Relaxed structures: amorphous La50Y50 oxide

A learned potential made each cell by melting and quenching, and DFT then relaxed it at 0 K.

A cell of the glass, with its volume free (La20O60Y20), relaxed in r2SCAN+rVV10:
100
Lattice="11.71 0 0 0 11.71 0 0 0 11.71" pbc="T T T"
Y 5.231 11.157 0.055
O 0.906 3.415 0.182
O 10.825 6.705 0.417
La 2.904 1.997 0.702
O 7.095 3.82 0.818
Y 1.087 10.383 0.91
O 9.279 1.533 0.959
O 5.186 6.544 0.96
La 1.053 5.671 1.088
O 0.746 0.843 1.269
O 10.752 9.511 1.289
O 7.093 10.899 1.345
O 4.907 1.073 1.635
La 6.738 8.335 1.595
O 4.065 3.966 1.707
O 4.695 9.743 1.861
La 9.231 11.115 2.137
La 9.515 3.716 2.276
O 2.549 7.127 2.406
O 8.58 5.985 2.464
Y 10.134 7.644 2.528
La 5.955 2.906 2.677
Y 4.378 5.878 2.971
O 1.846 10.464 2.978
O 11.46 5.277 3.124
O 8.454 8.959 3.168
Y 5.821 11.377 3.164
La 1.116 1.134 3.541
Y 3.428 9.055 3.461
O 10.865 2.44 3.661
O 5.811 7.407 3.659
O 8.232 3.051 4.041
O 7.856 0.005 4.068
O 11.46 8.29 4.094
O 10.955 11.548 4.181
O 5.619 4.425 4.373
O 5.217 1.356 4.567
La 1.21 6.668 4.67
La 7.381 6.159 4.76
O 5.043 10.091 4.796
O 3.457 6.155 4.939
Y 9.512 1.136 5.068
Y 11.297 3.978 5.176
O 1.626 3.326 5.264
O 2.226 0.222 5.407
La 0.514 10.013 5.399
O 2.388 8.691 5.467
La 7.714 9.656 5.563
La 6.759 2.739 5.921
O 11.32 5.896 6.128
O 8.673 7.67 6.09
Y 4.358 11.691 6.142
Y 3.445 4.403 6.251
O 10.676 2.354 6.582
O 6.09 6.621 6.769
La 4.176 7.806 6.823
O 8.913 11.417 6.779
La 1.309 1.548 7.113
O 8.41 4.38 7.116
O 5.974 1.063 7.278
O 5.28 3.744 7.283
O 2.645 5.984 7.549
Y 9.855 6.565 7.577
O 6.336 9.769 7.557
O 0.46 11.018 7.615
O 2.802 3.046 7.928
O 3.364 0.382 8.138
Y 6.594 5.192 8.346
Y 7.259 11.554 8.516
Y 9.93 3.321 8.555
Y 10.325 11.485 8.668
O 11.298 5.074 8.839
O 10.885 8.129 8.793
O 3.119 8.63 8.806
Y 4.72 2.168 8.854
La 1.227 7.166 8.996
O 8.859 1.392 9.218
O 0.064 2.019 9.247
O 8.35 6.297 9.235
La 7.09 8.34 9.415
La 2.066 10.625 9.391
O 8.788 10.11 9.524
La 1.601 4.007 9.617
O 6.411 3.574 9.865
O 5.444 6.379 9.896
O 6.119 0.752 10.217
O 3.695 3.08 10.629
O 11.383 11.133 10.643
O 9.591 3.534 10.833
O 2.363 5.931 10.832
Y 10.365 8.931 10.856
O 5.625 9.203 10.922
Y 7.74 2.2 11.039
O 1.353 8.787 11.038
La 3.796 7.83 11.22
Y 11.133 1.716 11.395
Y 5.161 4.68 11.398
La 8.816 5.71 11.415
O 2.977 11.427 11.438
O 8.38 8.023 11.542

A cell of the glass, with its volume free (La20O60Y20), relaxed in r2SCAN+rVV10:
100
Lattice="11.7114 0 0 0 11.7114 0 0 0 11.7114" pbc="T T T"
O 8.146 1.492 0.151
O 2.311 4.854 0.15
O 1.165 9.294 0.235
La 3.666 2.835 0.256
Y 9.881 5.706 0.548
Y 6.62 4.957 0.718
La 1.745 7.091 0.725
La 6.219 8.889 0.716
O 2.048 1.082 0.943
Y 0.6 3.309 1.043
O 3.848 8.362 0.982
Y 2.911 10.522 0.996
La 9.932 0.313 1.173
O 11.108 7.386 1.219
O 5.152 11 1.459
O 5.634 3.17 1.645
La 6.526 1.105 1.861
O 8.406 5.132 2.199
O 10.032 9.843 2.181
O 11.265 4.622 2.382
O 2.417 3.449 2.503
O 5.56 5.852 2.686
O 11.255 1.618 2.873
O 8.425 0.381 3.05
O 6.584 8.791 2.973
O 1.805 6.975 3.065
O 2.646 10.807 3.242
La 11.442 8.264 3.385
La 1.928 1.301 3.484
La 9.682 3.483 3.621
La 4.549 3.91 3.576
La 4.043 7.448 3.683
Y 8.244 9.9 3.707
O 4.864 1.34 3.802
La 4.832 10.713 4.048
La 7.55 6.486 4.051
La 1.297 4.913 4.257
O 9.25 8.145 4.493
La 10.473 0.346 4.865
O 11.566 9.924 4.97
O 2.78 2.889 5.209
O 11.33 3.712 5.27
O 8.708 4.812 5.267
O 3.288 5.85 5.334
O 3.609 8.937 5.355
O 6.863 10.477 5.403
O 5.785 3.867 5.542
O 5.866 7.163 5.46
O 0.053 6.841 5.641
O 0.835 0.782 5.662
O 8.775 1.649 5.821
Y 4.63 1.849 6.015
La 1.893 10.374 6.24
O 4.139 11.45 6.333
Y 10.327 8.557 6.519
Y 7.721 3.411 6.743
Y 10.445 5.245 6.75
Y 5.125 5.611 6.793
O 9.572 10.653 6.77
Y 7.639 0.088 7.03
La 5.426 9.029 7.057
La 1.37 2.477 7.234
La 1.903 6.937 7.227
O 6.323 1.832 7.483
O 9.296 6.993 7.596
O 0.75 4.937 7.725
O 0.444 8.946 7.735
O 3.589 2.015 7.915
O 9.219 4.197 8.208
O 6.527 4.598 8.209
O 3.362 9.188 8.266
O 3.585 5.213 8.391
O 5.863 7.191 8.403
O 1.515 11.539 8.377
Y 10.76 11.489 8.442
O 6.171 10.775 8.598
O 11.401 1.809 8.794
Y 4.027 11.662 8.781
O 8.749 0.644 8.982
Y 5.108 3.167 9.046
Y 8.007 6.176 9.261
Y 1.574 9.417 9.665
Y 1.399 4.799 9.846
O 1.865 7.088 9.848
O 2.147 2.736 10.129
La 9.603 2.837 10.085
La 4.42 6.602 10.102
Y 7.188 0.089 10.337
O 5.249 1.34 10.354
O 11.183 10.658 10.367
Y 1.126 0.857 10.505
O 2.908 11.036 10.569
O 9.311 7.323 10.801
O 5.032 4.42 10.871
O 8.306 4.669 10.991
O 11.305 4.507 11.086
O 6.386 6.87 11.326
O 11.156 1.797 11.641
Y 10.238 9.021 11.683
O 8.086 10.269 11.696

A cell of the glass, with its volume free (La20O60Y20), relaxed in r2SCAN+rVV10:
100
Lattice="11.8486 0 0 0 11.8486 0 0 0 11.8486" pbc="T T T"
O 6.15 4.858 0.108
La 11.779 11.212 0.162
Y 8.866 8.803 0.347
La 10.867 5.812 0.353
O 11.219 1.783 0.522
O 9.165 4.187 0.621
Y 2.359 6.053 0.649
La 7.022 0.536 0.777
O 3.683 7.777 0.753
Y 3.469 0.106 0.856
Y 1.27 2.867 1.036
O 3.188 4.101 1.238
O 6.963 7.534 1.247
O 10.488 9.933 1.637
O 7.806 10.386 1.597
O 1.686 10.734 1.788
La 7.406 5.376 2.037
O 9.721 7.042 1.966
O 5.215 1.413 2.159
O 4.627 10.409 2.175
Y 10.061 2.787 2.317
O 11.834 4.192 2.363
O 1.149 6.968 2.398
O 2.362 1.515 2.545
O 8.343 1.393 2.565
La 2.874 8.941 2.839
Y 11.3 8.307 2.866
Y 3.836 3.114 3.135
La 6.554 8.865 3.107
O 5.728 4.233 3.424
La 9.317 11.187 3.4
O 8.717 4.09 3.641
Y 1.171 0.04 3.745
O 11.031 1.152 3.66
Y 4.795 11.801 3.881
Y 0.707 5.285 4.118
O 6.922 6.67 4.059
O 2.848 4.853 4.211
O 4.46 8.022 4.169
O 0.201 9.917 4.241
La 7.046 2.471 4.27
O 9.002 8.909 4.396
O 6.799 11.149 4.374
Y 4.808 5.946 4.586
O 3.011 10.769 4.593
La 9.097 6.311 4.741
O 11.304 7.138 4.808
O 4.652 1.912 4.934
O 11.241 4.11 5.593
Y 10.726 9.251 5.863
O 9.697 11.354 5.882
O 1.114 0.588 5.961
La 11.032 1.649 6.076
La 7.51 10.451 6.522
O 7.269 2.676 6.559
O 4.896 5.56 6.697
La 2.166 10.457 6.788
O 8.736 5.982 6.994
La 4.514 1.896 7.272
O 6.055 0.271 7.538
La 6.855 4.708 7.595
Y 10.511 4.695 7.589
O 9.438 9.056 7.62
O 0.082 9.994 7.617
O 6.172 8.872 7.671
O 3.316 0.02 8.129
La 4.453 7.39 8.136
O 9.845 1.371 8.155
O 0.009 6.153 8.264
Y 7.714 1.527 8.54
O 2.303 8.401 8.607
O 0.052 3.277 8.692
Y 10.201 11.059 8.682
La 8.158 7.741 8.948
O 8.02 11.174 8.877
O 3.111 2.888 8.955
O 9.027 3.942 9.064
La 1.693 4.822 9.194
O 6.15 3.08 9.287
O 6.347 6.253 9.347
La 11.692 8.156 9.268
La 5.783 10.592 9.543
Y 2.01 0.959 9.597
O 11.734 0.478 9.866
Y 10.552 2.31 10.139
O 4.63 8.631 10.079
O 3.557 5.688 10.519
O 10.421 9.865 10.577
O 9.668 7.092 10.707
O 7.215 8.876 10.702
O 8.3 1.798 10.813
Y 7.762 3.939 10.776
Y 2.668 8.843 10.799
O 2.232 10.947 10.932
La 4.362 3.454 10.985
O 5.19 0.262 11.23
O 0.97 7.44 11.215
O 0.883 4.504 11.376
Y 5.618 7.147 11.392
O 2.599 1.796 11.504

A cell of the glass, with its volume free (La20O60Y20), relaxed in r2SCAN+rVV10:
100
Lattice="11.8362 0 0 0 11.8362 0 0 0 11.8362" pbc="T T T"
La 2.492 6.475 0.012
Y 2.736 2.506 0.155
O 0.111 10.147 0.212
O 3.641 9.025 0.264
Y 8.682 2.422 0.475
O 2.246 0.296 0.631
Y 5.408 4.341 0.614
O 6.929 10.227 0.594
O 8.597 7.196 0.682
O 4.912 1.988 0.761
La 6.219 7.876 0.767
O 0.729 2.925 0.863
La 4.479 11.323 0.887
O 10.037 4.159 1.121
La 10.432 8.59 1.221
O 3.299 4.471 1.36
Y 1.773 9.767 1.641
O 1.108 7.597 1.709
O 10.356 1.109 1.819
O 6.517 5.561 2.006
O 7.553 1.735 2.225
Y 7.707 11.31 2.299
La 8.838 5.538 2.581
Y 11.279 3.037 2.699
O 9.504 10.068 2.661
O 5.439 8.069 2.815
O 5.647 11.61 2.803
O 3.286 10.547 2.9
O 3.382 1.946 3.332
Y 5.605 1.858 3.282
O 10.389 7.273 3.253
O 0.586 10.425 3.407
Y 3.044 4.062 3.469
O 0.918 4.458 3.816
Y 10.777 11.686 3.795
Y 5.634 6.224 3.954
La 0.819 6.778 3.975
O 3.319 6.085 4.229
O 0.129 1.693 4.322
O 9.94 4.061 4.28
La 4.885 9.706 4.341
O 7.196 10.152 4.291
La 2.165 0.36 4.427
O 5.299 3.904 4.358
O 7.805 6.432 4.607
La 8.872 8.667 4.595
O 9.454 11.095 5.403
O 5.879 1.069 5.453
O 5.275 7.56 5.705
Y 0.069 3.626 5.84
O 3.182 10.591 5.835
O 1.629 7.516 6.088
Y 7.37 11.414 6.123
La 8.776 5.099 6.287
Y 5.776 3.024 6.449
Y 3.489 6.363 6.441
O 0.18 11.213 6.424
O 10.939 5.489 6.59
Y 1.486 9.563 6.748
O 2.43 1.557 6.862
O 8.475 8.955 6.9
O 1.756 4.766 6.97
O 5.82 10.249 7.142
O 7.77 3.179 7.27
O 4.614 4.669 7.388
Y 6.469 8.163 7.449
Y 10.131 10.408 7.418
O 11.204 2.39 7.536
La 4.141 11.779 7.649
O 11.542 8.725 7.926
Y 0.769 0.785 8.1
O 7.529 6.228 8.127
O 8.4 11.715 8.088
O 4.981 2.013 8.215
La 0.46 6.361 8.296
O 4.359 7.31 8.344
La 2.797 3.387 8.557
La 9.259 1.937 8.722
O 2.171 10.504 8.654
La 5.614 5.495 9.295
O 11.113 11.519 9.304
O 10.613 5.724 9.837
La 3.863 9.065 9.824
O 6.597 8.373 9.865
Y 0.152 9.518 9.937
O 1.648 1.827 10
La 8.787 6.992 10.101
O 1.688 7.905 10.089
O 5.133 11.307 10.105
La 7.607 10.518 10.162
La 5.85 1.827 10.331
O 1.537 4.942 10.272
O 9.779 9.01 10.431
O 4.255 3.651 10.475
O 10.358 2.416 10.719
O 7.985 0.927 10.815
O 7.14 3.752 11.161
Y 11.462 4.172 11.162
O 4.863 6.294 11.415
La 11.831 0.681 11.709

A cell of the glass, with its volume free (La20O60Y20), relaxed in r2SCAN+rVV10:
100
Lattice="11.721 0 0 0 11.721 0 0 0 11.721" pbc="T T T"
O 2.03 6.55 0.228
O 11.553 8.029 0.323
O 0.331 2.837 0.468
O 7.205 8.057 0.456
La 10.959 0.492 0.743
La 5.522 3.943 0.663
O 3.114 4.011 0.703
La 11.537 5.598 0.822
O 3.912 9.724 0.771
O 5.042 6.443 0.94
O 0.913 10.668 1.123
O 9.622 10.297 1.455
O 6.497 1.955 1.552
O 6.634 10.572 1.814
La 8.231 6.464 1.929
Y 5.519 8.598 1.888
O 3.533 0.888 1.961
O 9.794 4.545 2.123
La 1.977 2.799 2.218
Y 11.396 9.034 2.192
La 3.1 6.207 2.317
Y 2.68 10.602 2.372
La 8.55 2.61 2.634
O 6.958 4.563 2.602
O 1.784 8.445 2.804
Y 5.681 0.485 2.913
O 10.903 1.501 2.934
O 0.943 4.825 3.066
O 10.372 7.209 3.096
Y 8.381 10.217 3.246
O 7.224 8.297 3.319
O 3.657 4.23 3.683
O 4.364 7.718 3.651
O 7.709 0.417 4.038
O 4.406 10.485 3.984
Y 10.708 4.779 4.129
O 10.481 10.062 4.139
O 1.723 10.857 4.341
La 5.766 3.997 4.57
La 11.608 0.375 4.83
O 5.209 1.575 4.796
O 8.859 3.398 4.824
Y 2.641 8.789 4.838
O 1.95 1.783 5.158
Y 10.462 8.149 5.202
Y 5.998 8.25 5.193
Y 3.486 0.242 5.427
O 6.255 6.038 5.637
La 2.253 3.966 5.677
O 10.13 6.106 5.67
O 8.323 8.317 5.886
O 0.839 7.862 6.016
O 11.636 3.92 6.123
La 6.806 0.58 6.368
O 4.075 7.93 6.455
O 4.402 4.013 6.611
O 6.27 10.043 6.688
Y 8.195 6.208 6.757
La 9.716 2.706 6.921
O 2.625 10.237 6.902
O 11.389 0.811 7.262
Y 4.747 6.052 7.43
O 4.284 0.717 7.528
O 8.669 11.479 7.481
La 11.527 5.913 7.61
O 2.282 5.821 7.702
Y 2.215 8.154 7.793
O 9.289 4.693 7.897
Y 8.184 9.292 7.898
O 6.881 2.256 8.077
O 9.695 7.455 8.143
O 6.711 6.737 8.227
La 1.832 0.358 8.281
Y 4.654 2.777 8.455
La 4.839 10.062 8.553
O 2.349 2.668 9.045
Y 10.088 0.169 9.105
O 0.709 7.983 9.313
O 9.94 2.505 9.361
O 4.74 4.958 9.435
O 3.793 7.829 9.464
O 6.722 9.101 9.531
O 9.529 9.858 9.721
O 2.938 10.785 9.882
Y 9.239 4.571 10.031
O 11.626 4.941 10.004
Y 0.362 2.743 10.074
O 0.274 0.535 10.157
Y 7.253 1.825 10.231
La 2.64 5.256 10.175
Y 10.416 7.965 10.192
O 6.062 11.588 10.322
La 5.995 7.041 10.406
O 5.099 2.352 10.586
O 7.501 3.888 11.043
O 8.963 0.625 11.074
La 2.027 8.818 11.237
La 4.152 0.42 11.38
O 9.463 6.272 11.399
La 7.751 10.265 11.43
